Relaxed point defects in GeS2 (P21/c)

Each is one defect in a periodic cell, named by the atoms that it adds and removes. Nearby atoms may have rearranged, and its site needn't be the most stable one. Unless it was free, the lattice is the bulk crystal's, which may come from another functional.

Al in place of one Ge atom (AlGe63S128, charge -1), relaxed in r2SCAN+rVV10:
192
Lattice="-13.2715 0 -11.4533 13.6051 0 -11.4336 0.1668 -16.1224 -11.4434" pbc="T T T"
Ge 1.511 -13.658 -31.141
S -0.688 -13.266 -31.051
S 1.924 -15.537 -30.007
S -2.424 -13.429 -27.497
S 0.887 -13.418 -27.48
S 4.295 -13.433 -27.493
S 2.259 -9.911 -27.411
Ge 2.654 -7.98 -26.319
S -1.847 -7.623 -26.335
Ge -4.131 -13.679 -26.09
Ge 2.585 -13.677 -26.083
Ge -0.783 -13.007 -26.056
Ge 5.93 -13.017 -26.05
Ge -5.287 -10.51 -25.427
Ge 1.454 -10.503 -25.426
S -0.752 -10.914 -25.331
S 5.951 -10.914 -25.333
Ge -8.636 -16.092 -25.235
Ge -1.914 -16.079 -25.23
Ge 4.798 -16.084 -25.225
S -4.115 -15.713 -25.174
S 2.599 -15.715 -25.171
S 9.312 -15.708 -25.152
S -4.151 -12.182 -24.458
S 2.568 -12.194 -24.447
S -7.548 -14.363 -24.29
S -0.83 -14.358 -24.286
S 5.884 -14.363 -24.28
S -4.871 -8.64 -24.289
S 1.854 -8.635 -24.305
S 3.186 -5.421 -23.985
S -0.134 -5.315 -24.01
S -9.229 -10.76 -21.777
S -5.917 -10.784 -21.754
S -2.512 -10.759 -21.77
S 0.8 -10.779 -21.75
S 4.21 -10.754 -21.769
S -11.295 -14.301 -21.7
S -4.574 -14.296 -21.692
S 2.146 -14.299 -21.686
S 8.866 -14.297 -21.681
S 7.52 -10.786 -21.746
S -1.183 -7.482 -21.509
S 5.555 -7.484 -21.487
S 1.502 -1.764 -21.498
S -1.897 -3.915 -21.343
S 4.804 -3.931 -21.331
S -1.93 -0.405 -20.597
Ge 2.583 -0.044 -20.553
S -5.279 -5.206 -20.452
S 1.441 -5.21 -20.452
Ge -10.936 -10.496 -20.37
Ge -4.218 -10.495 -20.364
Ge 2.501 -10.496 -20.364
Ge 9.219 -10.497 -20.356
Ge -0.759 -5.593 -20.395
Ge 5.952 -5.593 -20.37
Ge -7.594 -11.161 -20.329
Ge -0.873 -11.165 -20.325
Ge 5.842 -11.165 -20.322
Ge 12.562 -11.16 -20.315
Ge -5.377 -13.658 -19.699
Ge 1.345 -13.66 -19.693
Ge 8.062 -13.658 -19.689
Ge -5.262 -3.105 -19.726
Ge 1.458 -3.111 -19.73
Ge -1.92 -2.445 -19.692
Ge 4.802 -2.444 -19.691
S -7.575 -13.267 -19.611
S -0.854 -13.27 -19.605
S 5.863 -13.27 -19.602
Ge -8.724 -8.096 -19.5
Ge -1.994 -8.092 -19.513
Ge 4.725 -8.096 -19.501
S -4.198 -8.469 -19.439
S 2.522 -8.468 -19.439
S 9.231 -8.467 -19.436
S -10.953 -11.996 -18.737
S -4.237 -11.994 -18.73
S 2.487 -11.993 -18.729
S 9.202 -11.994 -18.721
S -4.961 -15.537 -18.565
S 1.76 -15.536 -18.557
S 8.476 -15.537 -18.555
S -7.642 -9.823 -18.556
S -0.922 -9.821 -18.557
S 5.8 -9.824 -18.551
S 12.52 -9.82 -18.543
S -8.277 -6.232 -18.366
S -1.553 -6.223 -18.389
S 5.155 -6.228 -18.369
S -6.94 -2.73 -18.304
S -3.628 -2.692 -18.281
S -0.217 -2.724 -18.304
S 3.093 -2.695 -18.284
S 6.5 -2.721 -18.296
S -2.601 -13.398 -16.059
S -5.997 -13.396 -16.037
S 0.728 -13.379 -16.032
S 4.127 -13.414 -16.047
S 7.442 -13.396 -16.028
S -4.65 -9.887 -15.974
S 2.067 -9.885 -15.969
S 8.786 -9.874 -15.963
S -11.996 -6.296 -15.821
S -5.284 -6.298 -15.791
S 1.421 -6.299 -15.78
S 8.104 -6.31 -15.765
S -7.975 -0.597 -15.775
S -1.256 -0.584 -15.777
S 5.458 -0.584 -15.771
S -8.689 -4.156 -15.597
S -1.973 -4.129 -15.613
S 4.725 -4.121 -15.602
S 11.399 -4.085 -15.561
S -8.723 -7.673 -14.901
S -2.007 -7.656 -14.892
S 4.706 -7.65 -14.891
Ge -4.213 -8.018 -14.842
Ge 2.506 -8.021 -14.835
Ge 9.243 -8.004 -14.824
S -5.365 -2.858 -14.731
S 1.36 -2.852 -14.727
S 8.074 -2.851 -14.726
Ge -4.297 -13.686 -14.644
Ge 2.423 -13.683 -14.637
Ge -0.959 -13.019 -14.614
Ge 5.765 -13.018 -14.603
Ge -7.573 -2.489 -14.643
Ge -0.839 -2.463 -14.645
Ge 5.883 -2.464 -14.637
Ge -5.457 -10.522 -13.982
Ge 1.262 -10.524 -13.976
Ge -1.999 -5.623 -13.975
Ge 4.722 -5.617 -13.969
Ge -5.352 -4.962 -14.011
Ge 1.376 -4.956 -14.008
Ge 8.102 -4.959 -14
Al -12.046 -4.948 -14.024
S -0.935 -10.91 -13.897
S 5.786 -10.913 -13.885
Ge -8.758 -5.658 -13.939
Ge 11.476 -5.586 -13.926
Ge -2.087 -16.103 -13.799
S 2.436 -15.709 -13.721
S -4.317 -12.185 -13.011
S 2.409 -12.18 -13.005
S -1.014 -14.359 -12.851
S -5.039 -8.642 -12.851
S 1.679 -8.643 -12.845
S -1.639 -1.822 -12.651
S -3.701 -5.368 -12.572
S 3.011 -5.364 -12.565
S 9.71 -5.381 -12.555
S -7.007 -5.348 -12.592
S -0.299 -5.335 -12.584
S 6.41 -5.322 -12.578
S -8.36 -1.825 -12.648
S 5.071 -1.826 -12.645
S 11.834 -1.813 -12.648
S -2.679 -10.759 -10.328
S 0.635 -10.786 -10.307
S -5.389 -1.758 -10.056
S -1.343 -7.478 -10.043
S 5.378 -7.478 -10.039
S 1.337 -1.764 -10.042
S 8.058 -1.76 -10.043
S -2.072 -3.933 -9.882
S 4.653 -3.934 -9.877
S -8.82 -0.406 -9.167
S -2.101 -0.407 -9.17
S 4.62 -0.41 -9.161
Ge -4.301 -0.039 -9.111
Ge 2.42 -0.04 -9.102
Ge 9.143 -0.039 -9.099
S -5.453 -5.204 -9.01
S 1.267 -5.205 -9.007
Ge -0.931 -5.597 -8.91
Ge 5.794 -5.598 -8.907
Ge -5.428 -3.103 -8.284
Ge 1.289 -3.107 -8.266
Ge -2.083 -2.439 -8.245
Ge 4.63 -2.443 -8.238
Ge -2.171 -8.094 -8.05
S 2.347 -8.468 -7.997
S -1.74 -6.227 -6.919
S -0.392 -2.733 -6.85
S -3.794 -2.691 -6.841
S 2.929 -2.699 -6.827
S -1.47 -0.578 -4.35
S 1.204 -2.838 -3.337
Ge -0.941 -2.46 -3.217

Al in place of one Ge atom (AlGe63S128, atomic moments summing to 0.6 μB), relaxed in r2SCAN+rVV10:
192
Lattice="-13.2715 0 -11.4533 13.6051 0 -11.4336 0.1668 -16.1224 -11.4434" pbc="T T T"
Ge 1.511 -13.661 -31.135
S -0.688 -13.27 -31.045
S 1.929 -15.539 -30
S -2.425 -13.424 -27.497
S 0.889 -13.402 -27.479
S 4.297 -13.432 -27.493
S 2.221 -9.892 -27.418
Ge 2.675 -8.012 -26.288
S -1.831 -7.638 -26.313
Ge -4.129 -13.679 -26.088
Ge 2.588 -13.682 -26.089
Ge -0.786 -13.013 -26.055
Ge 5.933 -13.02 -26.049
Ge -5.283 -10.516 -25.419
Ge 1.435 -10.517 -25.418
S -0.764 -10.914 -25.329
S 5.952 -10.92 -25.322
Ge -8.645 -16.087 -25.227
Ge -1.912 -16.079 -25.224
Ge 4.806 -16.082 -25.219
S -4.114 -15.711 -25.168
S 2.605 -15.714 -25.167
S 9.318 -15.709 -25.146
S -4.147 -12.185 -24.451
S 2.576 -12.187 -24.454
S -7.559 -14.361 -24.285
S -0.828 -14.355 -24.282
S 5.893 -14.362 -24.276
S -4.869 -8.637 -24.285
S 1.865 -8.645 -24.291
S 3.194 -5.431 -23.971
S -0.122 -5.325 -23.993
S -9.231 -10.759 -21.776
S -5.918 -10.788 -21.753
S -2.514 -10.759 -21.769
S 4.209 -10.757 -21.763
S -11.292 -14.3 -21.694
S -4.576 -14.3 -21.689
S 2.148 -14.3 -21.686
S 8.863 -14.298 -21.678
S 0.802 -10.786 -21.749
S 7.519 -10.791 -21.742
S -1.19 -7.484 -21.499
S 5.557 -7.491 -21.474
S 1.506 -1.764 -21.489
S -1.895 -3.924 -21.335
S 4.815 -3.933 -21.323
S -1.929 -0.407 -20.609
Ge 2.589 -0.042 -20.546
Ge -10.938 -10.5 -20.37
Ge -4.22 -10.498 -20.361
Ge 2.5 -10.498 -20.358
Ge 9.218 -10.5 -20.354
Ge -0.758 -5.601 -20.379
Ge 5.954 -5.601 -20.356
S -5.276 -5.209 -20.45
S 1.442 -5.212 -20.443
Ge -7.595 -11.166 -20.331
Ge -0.876 -11.165 -20.325
Ge 5.842 -11.167 -20.317
Ge 12.562 -11.168 -20.316
Ge -5.377 -13.66 -19.695
Ge 1.343 -13.66 -19.693
Ge 8.061 -13.66 -19.684
Ge -5.259 -3.106 -19.724
Ge 1.46 -3.112 -19.72
Ge -1.915 -2.44 -19.692
Ge 4.803 -2.442 -19.685
S -7.575 -13.269 -19.606
S -0.855 -13.269 -19.605
S 5.863 -13.272 -19.598
Ge -8.724 -8.101 -19.506
Ge -2 -8.099 -19.503
Ge 4.722 -8.104 -19.487
S -4.204 -8.471 -19.434
S 2.519 -8.472 -19.429
S 9.234 -8.469 -19.433
S -10.951 -11.998 -18.736
S -4.237 -11.997 -18.728
S 2.487 -11.998 -18.726
S 9.203 -11.996 -18.718
S -4.958 -15.539 -18.562
S 1.758 -15.539 -18.559
S 8.481 -15.539 -18.553
S -7.641 -9.824 -18.558
S -0.922 -9.825 -18.552
S 5.802 -9.83 -18.542
S 12.518 -9.827 -18.544
S -8.277 -6.236 -18.371
S -1.556 -6.23 -18.377
S 5.159 -6.234 -18.357
S -6.938 -2.729 -18.303
S -3.622 -2.695 -18.283
S -0.218 -2.726 -18.299
S 3.097 -2.698 -18.276
S 6.502 -2.723 -18.289
S -2.6 -13.407 -16.053
S -5.995 -13.402 -16.035
S 0.727 -13.379 -16.037
S 4.128 -13.424 -16.046
S 7.443 -13.395 -16.025
S -4.654 -9.889 -15.969
S 2.071 -9.886 -15.964
S 8.796 -9.878 -15.956
S -11.995 -6.287 -15.781
S -5.291 -6.296 -15.783
S 1.424 -6.299 -15.775
S 8.151 -6.298 -15.774
S -7.99 -0.594 -15.773
S -1.252 -0.581 -15.77
S 5.465 -0.58 -15.765
S -8.687 -4.16 -15.591
S -1.98 -4.126 -15.607
S 4.742 -4.125 -15.602
S 11.492 -4.127 -15.588
S -2.013 -7.655 -14.895
S 4.711 -7.651 -14.886
S -8.725 -7.646 -14.94
Ge -4.216 -8.021 -14.836
Ge 2.509 -8.02 -14.83
Ge 9.244 -8.014 -14.818
S -5.37 -2.853 -14.741
S 1.358 -2.854 -14.726
S 8.079 -2.849 -14.721
Ge -4.298 -13.683 -14.64
Ge 2.419 -13.681 -14.641
Ge -0.955 -13.008 -14.618
Ge 5.764 -13.017 -14.603
Ge -7.571 -2.473 -14.635
Ge -0.84 -2.462 -14.639
Ge 5.883 -2.46 -14.635
Ge -5.456 -10.525 -13.976
Ge 1.268 -10.521 -13.971
Ge -1.996 -5.625 -13.974
Ge 4.724 -5.621 -13.967
Ge -5.34 -4.955 -14.01
Ge 1.378 -4.957 -14.004
Ge 8.102 -4.954 -14.004
Al -12.041 -4.912 -13.981
S -0.93 -10.907 -13.891
S 5.789 -10.912 -13.882
Ge -8.733 -5.648 -13.928
Ge 11.478 -5.608 -13.918
Ge -2.086 -16.085 -13.8
S 2.426 -15.708 -13.705
S -4.317 -12.188 -13.004
S 2.407 -12.187 -13.004
S -1.008 -14.356 -12.853
S -5.044 -8.644 -12.845
S 1.688 -8.642 -12.838
S 11.859 -1.813 -12.664
S -3.699 -5.362 -12.568
S 3.017 -5.363 -12.562
S -6.997 -5.347 -12.577
S -0.298 -5.338 -12.582
S 6.423 -5.331 -12.579
S 9.729 -5.34 -12.556
S -8.377 -1.827 -12.644
S -1.639 -1.822 -12.645
S 5.082 -1.824 -12.641
S -2.68 -10.759 -10.326
S 0.634 -10.789 -10.307
S -5.383 -1.767 -10.05
S -1.344 -7.482 -10.047
S 5.378 -7.481 -10.043
S 1.341 -1.767 -10.048
S 8.054 -1.761 -10.042
S -2.072 -3.938 -9.883
S 4.655 -3.936 -9.88
S -8.813 -0.406 -9.163
S -2.098 -0.406 -9.166
S 4.624 -0.41 -9.162
Ge -4.3 -0.041 -9.108
Ge 2.421 -0.041 -9.104
Ge 9.142 -0.04 -9.099
S -5.451 -5.209 -9.003
S 1.272 -5.21 -9.009
Ge -0.925 -5.601 -8.917
Ge 5.797 -5.601 -8.913
Ge -5.427 -3.109 -8.277
Ge 1.296 -3.11 -8.275
Ge -2.084 -2.439 -8.249
Ge 4.636 -2.442 -8.242
Ge -2.169 -8.103 -8.056
S 2.346 -8.47 -7.996
S -1.722 -6.24 -6.92
S -0.387 -2.731 -6.858
S -3.787 -2.698 -6.835
S 2.932 -2.698 -6.832
S -1.492 -0.569 -4.369
S 1.209 -2.849 -3.415
Ge -0.948 -2.428 -3.237

Co in place of one Ge atom (CoGe31S64, charge -1, atomic moments summing to 3.4 μB), loosely relaxed in r2SCAN+rVV10:
96
Lattice="6.5523 0 11.4484 6.886 0 -11.4385 0 16.1224 0" pbc="T T T"
S 7.344 5.325 -10.297
S 7.97 10.906 -9.012
Ge 5.672 4.959 -8.863
Ge 5.771 10.519 -8.924
Ge 7.992 12.999 -8.266
Ge 7.886 2.457 -8.23
S 5.689 2.854 -8.143
S 9.029 4.128 -7.276
S 8.295 0.575 -7.099
S 5.637 6.303 -7.095
S 4.979 9.893 -6.921
S 6.314 13.367 -6.841
S 3.957 2.714 -4.598
S 7.284 2.705 -4.586
S 10.691 2.703 -4.593
S 8.668 6.209 -4.496
S 5.223 15.541 -4.363
S 7.976 9.823 -4.35
S 4.462 12.027 -4.105
Ge 2.365 8.123 -3.368
Ge 9.021 8.149 -3.407
S 4.552 8.493 -3.44
S 11.237 8.49 -3.376
S 7.898 13.272 -3.376
Ge 2.265 2.428 -3.181
Ge 8.982 2.428 -3.189
Ge 5.61 3.105 -3.163
Ge 5.751 13.652 -3.244
Co 7.899 11.198 -2.626
S 5.634 5.206 -2.453
Ge 7.84 5.605 -2.522
Ge 4.588 10.523 -2.47
Ge 11.213 10.532 -2.466
Ge 4.483 0.021 -2.35
Ge 11.198 0.028 -2.333
S 8.994 0.385 -2.298
S 2.277 0.408 -2.242
S 2.228 3.929 -1.552
S 8.948 3.913 -1.547
S 5.575 1.75 -1.407
S 12.268 1.761 -1.37
S 1.529 7.474 -1.381
S 8.199 7.486 -1.403
S 6.315 10.767 -1.161
S 9.489 10.852 -1.162
S 4.978 14.306 -1.22
S 11.627 14.29 -1.197
S 2.832 10.7 -1.09
S 3.875 5.345 1.117
S 7.184 5.341 1.141
S 10.592 5.359 1.133
S 1.799 1.813 1.217
S 8.539 1.823 1.219
S 5.192 8.636 1.357
S 11.912 8.632 1.407
S 1.144 14.352 1.405
S 7.877 14.37 1.384
S 4.494 12.21 1.521
S 11.173 12.183 1.564
S 4.437 15.708 2.303
S 11.17 15.705 2.305
Ge 8.969 16.073 2.35
S 7.822 10.908 2.402
Ge 2.237 16.067 2.352
Ge 2.167 5.618 2.52
Ge 8.881 5.626 2.534
Ge 5.622 10.524 2.467
Ge 5.511 4.958 2.569
Ge 7.831 13.003 3.14
Ge 7.726 2.46 3.207
Ge 4.448 13.66 3.194
Ge 11.173 13.664 3.211
S 5.528 2.853 3.291
S 2.175 7.651 3.429
Ge 4.377 8.029 3.356
Ge 11.098 8.024 3.403
S 8.894 7.652 3.46
S 8.858 4.132 4.173
S 8.136 0.578 4.337
S 5.466 6.315 4.326
S 4.816 9.903 4.47
S 2.751 13.382 4.611
S 6.159 13.378 4.571
S 9.452 13.414 4.602
S 7.112 2.703 6.879
S 8.473 6.246 6.944
S 7.779 9.813 7.15
S 5.174 15.54 7.133
S 4.484 11.978 7.276
S 7.781 13.272 8.218
Ge 5.436 3.104 8.299
Ge 5.58 13.643 8.258
Ge 7.657 5.608 8.924
Ge 7.759 11.158 8.928
S 5.456 5.215 8.995
S 6.069 10.821 10.336

Co in place of one Ge atom (CoGe31S64, charge +1), loosely relaxed in r2SCAN+rVV10:
96
Lattice="6.5523 0 11.4484 6.886 0 -11.4385 0 16.1224 0" pbc="T T T"
S 7.366 5.338 -10.289
S 7.998 10.958 -9.069
Ge 5.699 4.955 -8.854
Ge 5.809 10.536 -8.926
Ge 8.017 13.057 -8.32
Ge 7.93 2.507 -8.198
S 5.722 2.857 -8.124
S 9.054 4.2 -7.241
S 8.357 0.614 -7.091
S 5.663 6.302 -7.084
S 5.054 9.896 -6.912
S 6.327 13.405 -6.903
S 3.976 2.69 -4.623
S 10.702 2.663 -4.617
S 7.3 2.811 -4.611
S 5.335 15.549 -4.345
S 8.77 6.599 -4.211
S 7.76 9.411 -4.152
S 4.585 11.979 -4.158
Ge 2.267 8.093 -3.353
S 11.108 8.333 -3.441
S 4.467 8.493 -3.405
S 7.943 13.193 -3.359
Ge 2.279 2.417 -3.2
Ge 8.981 2.421 -3.227
Ge 5.609 3.122 -3.187
Ge 5.731 13.668 -3.223
Co 9.066 8.344 -2.906
Ge 7.792 11.109 -2.674
Ge 11.364 10.409 -2.636
S 5.632 5.233 -2.459
Ge 7.834 5.569 -2.471
Ge 4.487 10.521 -2.485
Ge 4.519 0.055 -2.345
S 2.315 0.389 -2.268
S 8.933 0.387 -2.313
Ge 11.131 16.121 -2.35
S 2.275 3.917 -1.566
S 9.008 3.903 -1.569
S 12.252 1.692 -1.394
S 5.604 1.785 -1.413
S 1.457 7.451 -1.367
S 9.445 10.207 -1.418
S 8.265 7.37 -1.201
S 11.546 14.232 -1.231
S 4.993 14.308 -1.216
S 2.795 10.806 -1.076
S 6.226 10.798 -1.121
S 3.877 5.412 1.105
S 7.219 5.386 1.114
S 10.62 5.365 1.139
S 8.561 1.846 1.178
S 1.85 1.896 1.24
S 11.958 8.636 1.416
S 5.21 8.676 1.39
S 1.181 14.43 1.375
S 7.873 14.38 1.381
S 4.486 12.21 1.566
S 11.147 12.151 1.554
S 11.184 15.717 2.227
Ge 2.283 0.013 2.345
S 4.483 15.75 2.271
Ge 8.985 16.098 2.31
S 7.831 10.933 2.438
Ge 5.521 4.993 2.532
Ge 2.179 5.659 2.532
Ge 8.91 5.659 2.53
Ge 5.636 10.549 2.532
Ge 7.74 2.483 3.164
S 5.539 2.875 3.205
Ge 7.848 13.041 3.155
Ge 4.478 13.721 3.19
Ge 11.175 13.692 3.157
S 2.181 7.696 3.438
Ge 4.382 8.037 3.375
Ge 11.141 8.026 3.415
S 8.932 7.686 3.458
S 8.847 4.158 4.156
S 8.159 0.605 4.298
S 5.494 6.324 4.31
S 4.824 9.894 4.521
S 6.171 13.412 4.583
S 2.757 13.455 4.581
S 9.486 13.461 4.592
S 7.12 2.681 6.868
S 8.417 6.236 6.943
S 5.062 15.496 7.091
S 7.697 9.807 7.162
S 4.365 11.938 7.23
S 7.696 13.268 8.158
Ge 5.495 13.63 8.224
Ge 5.439 3.054 8.287
Ge 7.643 5.561 8.939
Ge 7.724 11.183 8.914
S 5.45 5.152 9.041
S 6.017 10.801 10.321

Co in place of one Ge atom (CoGe31S64, charge +3), loosely relaxed in r2SCAN+rVV10:
96
Lattice="6.5523 0 11.4484 6.886 0 -11.4385 0 16.1224 0" pbc="T T T"
S 7.443 5.619 -9.872
S 7.94 11.174 -9.152
Ge 5.763 10.72 -8.934
Ge 5.664 5.25 -8.571
Ge 7.967 13.243 -8.319
Ge 7.818 2.599 -7.863
S 5.723 3.197 -7.637
S 4.979 10.198 -6.895
S 6.254 13.568 -6.94
S 8.372 0.726 -6.85
S 9.269 4.397 -6.797
S 5.48 6.613 -6.85
S 8.35 5.777 -5.347
Co 8.863 7.858 -5.075
S 8.069 9.842 -4.974
S 4.033 2.549 -4.483
S 10.765 2.416 -4.386
S 7.45 2.732 -4.243
S 4.372 12.091 -4.224
S 5.409 15.534 -4.227
S 4.358 8.437 -3.892
S 10.581 7.871 -3.674
Ge 2.233 7.878 -3.528
S 7.874 12.991 -3.468
Ge 7.997 4.92 -3.214
Ge 5.731 13.558 -3.218
Ge 2.342 2.228 -3.04
Ge 5.542 3.039 -2.962
Ge 9.17 2.155 -2.861
S 8.718 7.513 -2.905
Ge 7.813 10.834 -2.918
Ge 4.375 10.389 -2.809
S 5.879 5.232 -2.581
Ge 11.064 10.229 -2.639
Ge 11.228 15.875 -2.183
Ge 4.596 16.045 -2.204
S 2.389 0.222 -2.092
S 9.019 0.191 -1.932
S 9.211 4.003 -1.592
S 6.158 10.368 -1.499
S 2.46 3.78 -1.45
S 1.686 7.324 -1.417
S 9.335 10.369 -1.323
S 2.73 10.532 -1.31
S 12.353 1.451 -1.234
S 5.613 1.708 -1.217
S 11.616 13.951 -1.17
S 5.101 14.164 -1.152
S 8.493 2.056 1.204
S 7.217 5.562 1.243
S 10.667 5.498 1.314
S 7.797 14.591 1.317
S 3.83 5.637 1.478
S 5.043 8.789 1.495
S 11.897 8.76 1.518
S 4.342 12.338 1.526
S 11.077 12.274 1.507
S 1.153 14.74 1.456
S 1.865 2.248 1.608
S 11.144 15.863 2.105
S 7.786 11.138 2.19
Ge 8.953 0.14 2.256
Ge 5.614 10.754 2.437
S 4.468 15.933 2.353
Ge 2.296 0.22 2.52
Ge 5.621 5.188 2.747
Ge 8.911 5.815 2.661
Ge 2.224 5.971 2.946
Ge 7.811 13.2 3.049
Ge 11.135 13.85 3.073
Ge 7.781 2.621 3.242
Ge 4.43 13.843 3.163
S 5.583 3.079 3.412
Ge 11.015 8.309 3.521
S 8.834 7.856 3.558
Ge 4.608 8.294 3.613
S 2.317 8.008 4.014
S 8.936 4.255 4.241
S 8.205 0.712 4.296
S 5.609 6.532 4.537
S 6.141 13.497 4.514
S 9.438 13.609 4.495
S 5.073 10.213 4.558
S 2.722 13.599 4.578
S 7.192 2.494 7.023
S 8.378 5.922 6.96
S 7.517 9.485 7.003
S 4.164 11.751 7.219
S 4.951 15.313 7.176
S 7.563 12.963 8.043
Ge 5.394 13.382 8.208
Ge 5.554 2.854 8.479
Ge 7.578 10.859 8.745
Ge 7.779 5.383 9.041
S 5.599 4.928 9.294
S 5.903 10.301 10.149

Co in place of one Ge atom (CoGe31S64, charge -3, atomic moments summing to 2 μB), relaxed in r2SCAN+rVV10:
96
Lattice="6.5523 0 11.4484 6.886 0 -11.4385 0 16.1224 0" pbc="T T T"
S 7.292 5.223 -10.268
Ge 5.588 4.921 -8.871
Ge 5.772 10.485 -8.917
S 7.978 10.844 -8.943
Ge 7.784 2.417 -8.209
Ge 8.001 12.941 -8.216
S 5.583 2.813 -8.143
S 8.883 7.612 -7.907
S 8.917 4.06 -7.232
S 8.178 0.529 -7.072
S 5.509 6.254 -7.096
S 4.93 9.868 -6.93
S 6.311 13.319 -6.807
S 7.269 2.711 -4.564
S 10.695 2.73 -4.595
S 3.963 2.78 -4.577
S 8.717 6.19 -4.491
S 8.008 9.791 -4.447
S 5.211 15.572 -4.391
S 4.461 12.065 -4.091
Ge 9.064 8.193 -3.461
S 7.946 13.338 -3.525
S 4.603 8.528 -3.379
S 11.299 8.469 -3.402
Ge 2.424 8.156 -3.319
Ge 5.833 13.67 -3.285
Ge 2.27 2.462 -3.171
Ge 8.986 2.458 -3.185
Ge 5.617 3.152 -3.131
Co 7.984 11.239 -2.702
Ge 7.888 5.658 -2.514
Ge 4.497 0.029 -2.378
Ge 11.215 0.023 -2.357
S 5.671 5.246 -2.427
Ge 11.227 10.49 -2.438
Ge 4.665 10.589 -2.428
S 2.285 0.433 -2.268
S 9.018 0.408 -2.32
S 2.224 3.942 -1.523
S 8.95 3.922 -1.532
S 5.549 1.773 -1.399
S 12.275 1.765 -1.395
S 8.266 7.533 -1.417
S 1.548 7.492 -1.343
S 5.028 14.335 -1.253
S 6.347 10.97 -1.164
S 11.646 14.297 -1.209
S 2.862 10.718 -1.086
S 9.566 10.788 -1.125
S 5.231 8.8 1.028
S 10.528 5.366 1.12
S 1.705 1.759 1.242
S 8.58 1.824 1.248
S 7.096 5.275 1.169
S 3.806 5.309 1.264
S 11.904 8.606 1.403
S 1.137 14.292 1.443
S 7.893 14.405 1.395
S 11.209 12.161 1.546
S 4.525 12.318 1.472
Ge 5.585 10.514 2.324
S 7.808 10.935 2.348
S 11.204 15.668 2.324
S 4.375 15.728 2.399
Ge 2.173 16.033 2.398
Ge 9.009 16.071 2.375
Ge 8.804 5.624 2.513
Ge 2.057 5.637 2.622
Ge 5.474 4.927 2.708
Ge 4.342 7.942 3.125
Ge 7.823 12.992 3.123
Ge 7.742 2.452 3.234
Ge 4.441 13.642 3.218
Ge 11.196 13.615 3.213
S 5.544 2.762 3.293
S 8.834 7.663 3.41
Ge 11.041 8.007 3.383
S 8.875 4.139 4.167
S 4.775 9.881 4.288
S 8.205 0.582 4.372
S 5.539 6.231 4.437
S 6.182 13.429 4.572
S 9.46 13.387 4.584
S 2.758 13.342 4.653
S 7.127 2.75 6.874
S 8.521 6.277 6.983
S 5.193 15.526 7.117
S 7.815 9.814 7.167
S 4.538 11.934 7.276
S 7.804 13.296 8.227
Ge 5.593 13.616 8.246
Ge 5.444 3.132 8.29
Ge 7.679 5.64 8.949
Ge 7.802 11.174 8.937
S 5.474 5.236 8.998
S 6.117 10.816 10.327

Co in place of one Ge atom (CoGe31S64, charge -2, atomic moments summing to 2.7 μB), relaxed in r2SCAN+rVV10:
96
Lattice="6.5523 0 11.4484 6.886 0 -11.4385 0 16.1224 0" pbc="T T T"
S 7.34 5.322 -10.296
S 7.957 10.911 -8.997
Ge 5.67 4.968 -8.857
Ge 5.755 10.532 -8.93
Ge 7.884 2.457 -8.223
Ge 7.987 12.996 -8.231
S 5.686 2.859 -8.144
S 9.025 4.132 -7.275
S 8.279 0.581 -7.079
S 5.628 6.313 -7.091
S 4.963 9.913 -6.923
S 6.304 13.368 -6.817
S 3.951 2.738 -4.596
S 7.278 2.69 -4.587
S 10.687 2.688 -4.599
S 8.708 6.18 -4.507
S 7.949 9.773 -4.415
S 5.208 15.544 -4.37
S 4.445 12.04 -4.069
Ge 9.031 8.176 -3.459
Ge 2.392 8.135 -3.362
S 4.568 8.503 -3.43
S 11.259 8.479 -3.433
S 7.915 13.272 -3.447
Ge 5.807 13.645 -3.254
Ge 2.26 2.431 -3.183
Ge 8.978 2.418 -3.188
Ge 5.612 3.122 -3.162
Co 7.923 11.169 -2.625
S 5.664 5.222 -2.464
Ge 7.881 5.625 -2.532
Ge 4.486 0.005 -2.359
Ge 4.624 10.541 -2.429
Ge 11.188 10.481 -2.426
Ge 11.202 0.012 -2.332
S 8.999 0.375 -2.308
S 2.277 0.418 -2.249
S 2.21 3.932 -1.553
S 8.951 3.901 -1.549
S 5.549 1.761 -1.415
S 12.261 1.761 -1.379
S 1.526 7.473 -1.382
S 8.26 7.492 -1.418
S 5 14.314 -1.223
S 11.637 14.295 -1.174
S 2.821 10.675 -1.091
S 9.532 10.72 -1.089
S 6.271 10.83 -1.089
S 3.871 5.341 1.111
S 7.182 5.345 1.128
S 10.592 5.363 1.135
S 1.792 1.806 1.225
S 8.536 1.83 1.222
S 5.176 8.649 1.319
S 11.912 8.638 1.404
S 1.149 14.35 1.433
S 7.871 14.383 1.39
S 4.496 12.245 1.501
S 11.158 12.191 1.548
S 11.161 15.703 2.321
Ge 5.616 10.54 2.421
S 7.819 10.916 2.379
S 4.427 15.706 2.351
Ge 2.231 16.067 2.375
Ge 8.964 16.077 2.357
Ge 2.166 5.621 2.518
Ge 8.875 5.631 2.527
Ge 5.513 4.973 2.561
Ge 7.826 13.003 3.138
Ge 7.724 2.466 3.209
Ge 4.437 13.642 3.215
Ge 11.179 13.652 3.213
S 5.526 2.865 3.283
Ge 4.378 8.056 3.33
S 2.179 7.651 3.421
Ge 11.101 8.042 3.403
S 8.899 7.652 3.454
S 8.855 4.141 4.172
S 8.13 0.588 4.345
S 5.452 6.333 4.312
S 4.82 9.928 4.439
S 2.747 13.377 4.644
S 6.159 13.364 4.581
S 9.449 13.413 4.598
S 7.108 2.706 6.869
S 8.485 6.254 6.943
S 7.778 9.802 7.149
S 5.179 15.513 7.142
S 4.454 11.962 7.318
S 7.776 13.266 8.23
Ge 5.43 3.103 8.289
Ge 5.57 13.61 8.28
Ge 7.655 5.618 8.913
Ge 7.762 11.145 8.932
S 5.451 5.218 8.97
S 6.081 10.796 10.332
